Relaxed structures from a DFT study of a free-standing (0001) film of 6 cation layers cut from wurtzite (P63mc) AlN; 2×2 cell, with 2 × (OH⁻ added on the positive face and H⁺ added on the negative face) per 33 Å² cell

They can include metastable forms, forms that only their symmetry keeps from distorting, and reference structures, such as a clean host or a free molecule. Many lattices were held, and may come from another functional. Learned potentials proposed many of the starting structures, and made any amorphous part.

A film (24 Al, 4 H, 24 N and 2 O atoms), relaxed in r2SCAN+rVV10:
54
Lattice="6.2034 0 0 3.1017 5.3723 0 0 0 29.9" pbc="T T F"
H 4.654 0.897 6.984
H 6.204 3.583 6.987
N 4.647 0.901 8.008
N 6.198 3.587 8.011
N 3.102 3.584 8.146
N 1.552 0.897 8.161
Al 3.06 1.82 8.521
Al 6.238 1.773 8.539
Al 4.608 4.502 8.521
Al 7.791 4.459 8.537
N 3.126 1.783 10.494
N 6.176 1.808 10.472
N 4.673 4.463 10.496
N 7.73 4.495 10.47
Al 1.555 0.896 10.9
Al 3.104 3.582 10.916
Al 4.647 0.901 11.017
Al 6.2 3.588 11.014
N 1.546 0.901 12.886
N 4.654 0.896 12.947
N 3.092 3.588 12.916
N 6.21 3.583 12.938
Al 3.086 1.794 13.394
Al 6.215 1.789 13.412
Al 4.648 4.488 13.385
Al 7.755 4.478 13.432
N 6.212 1.791 15.345
N 4.658 4.483 15.339
N 3.089 1.788 15.367
N 7.745 4.486 15.401
Al 4.661 0.923 15.842
Al 3.115 3.587 15.825
Al 1.537 0.888 15.872
Al 6.187 3.568 15.853
N 1.528 0.875 17.834
N 4.671 0.933 17.801
N 3.111 3.599 17.751
N 6.199 3.557 17.821
Al 7.756 4.494 18.121
Al 3.089 1.812 18.231
Al 4.653 4.447 18.348
Al 6.212 1.79 18.424
O 7.789 4.536 20.006
N 3.062 1.861 20.104
N 4.632 4.368 20.302
N 6.222 1.746 20.571
Al 3.019 3.573 20.683
Al 1.74 0.768 20.826
Al 4.493 0.893 20.762
Al 6.35 3.718 21.062
O 3.244 0.077 21.891
N 8.114 3.416 22.264
H 2.101 2.601 22.845
H 8.03 4.194 22.916

A film (24 Al, 4 H, 24 N and 2 O atoms), relaxed in r2SCAN+rVV10:
54
Lattice="6.2034 0 0 3.1017 5.3723 0 0 0 30" pbc="T T F"
H 4.664 0.896 6.995
H 6.219 3.588 6.997
N 4.658 0.903 8.019
N 6.209 3.59 8.021
N 1.563 0.9 8.163
N 3.112 3.587 8.173
Al 3.069 1.821 8.53
Al 6.25 1.774 8.546
Al 4.62 4.508 8.53
Al 7.8 4.462 8.552
N 3.134 1.781 10.506
N 6.187 1.81 10.481
N 4.685 4.469 10.507
N 7.736 4.5 10.489
Al 1.563 0.898 10.914
Al 3.115 3.584 10.91
Al 4.657 0.908 11.029
Al 6.206 3.587 11.026
N 1.554 0.904 12.912
N 3.104 3.589 12.906
N 4.665 0.908 12.962
N 6.214 3.581 12.954
Al 3.096 1.804 13.403
Al 6.226 1.792 13.44
Al 4.65 4.486 13.395
Al 7.769 4.48 13.417
N 7.761 4.489 15.344
N 3.096 1.802 15.388
N 6.229 1.794 15.407
N 4.656 4.479 15.36
Al 4.657 0.897 15.839
Al 6.219 3.605 15.847
Al 1.567 0.876 15.876
Al 3.095 3.605 15.855
N 4.66 0.912 17.766
N 3.07 3.621 17.797
N 6.229 3.611 17.784
N 1.573 0.846 17.92
Al 3.139 1.839 18.246
Al 6.196 1.824 18.22
Al 4.653 4.375 18.351
Al 7.741 4.525 18.374
Al 1.576 0.858 20.147
N 3.082 1.827 20.148
N 6.269 1.81 20.114
O 7.627 4.715 20.239
N 4.66 4.432 20.364
Al 4.68 1.119 20.735
Al 6.182 3.412 21.073
Al 3.331 3.322 21.205
O 4.737 2.453 22.057
N 7.841 3.365 22.321
H 7.819 4.2 22.912
H 1.625 2.605 23.005
